Relaxed structures from a DFT study of a free-standing 1.95 nm thick (100) film of IrAl (Pm-3m); 13 atomic layers, both faces Al-terminated

They can include metastable forms, forms that only their symmetry keeps from distorting, and reference structures, such as a clean host or a free molecule. Many lattices were held, and may come from another functional.

A film (7 Al and 6 Ir atoms), relaxed in PBEsol:
13
Lattice="2.994 0 0 0 2.994 0 0 0 33" pbc="T T F"
Al 1.497 1.497 7.41
Ir 0 0 8.915
Al 1.497 1.497 10.469
Ir 0 0 12.005
Al 1.497 1.497 13.491
Ir 0 0 15.006
Al 1.497 1.497 16.5
Ir 0 0 17.994
Al 1.497 1.497 19.509
Ir 0 0 20.995
Al 1.497 1.497 22.531
Ir 0 0 24.085
Al 1.497 1.497 25.59

A film (7 Al and 6 Ir atoms), relaxed in r2SCAN:
13
Lattice="2.994 0 0 0 2.994 0 0 0 33" pbc="T T F"
Al 1.497 1.497 7.393
Ir 0 0 8.883
Al 1.497 1.497 10.452
Ir 0 0 11.99
Al 1.497 1.497 13.482
Ir 0 0 15.002
Al 1.497 1.497 16.5
Ir 0 0 17.998
Al 1.497 1.497 19.518
Ir 0 0 21.01
Al 1.497 1.497 22.548
Ir 0 0 24.117
Al 1.497 1.497 25.607

A film (7 Al and 6 Ir atoms, net moment 1.5 μB), relaxed in r2SCAN:
13
Lattice="2.994 0 0 0 2.994 0 0 0 33" pbc="T T F"
Al 1.497 1.497 7.451
Ir 0 0 8.93
Al 1.497 1.497 10.475
Ir 0 0 11.995
Al 1.497 1.497 13.49
Ir 0 0 15.001
Al 1.497 1.497 16.5
Ir 0 0 17.999
Al 1.497 1.497 19.51
Ir 0 0 21.005
Al 1.497 1.497 22.525
Ir 0 0 24.07
Al 1.497 1.497 25.549
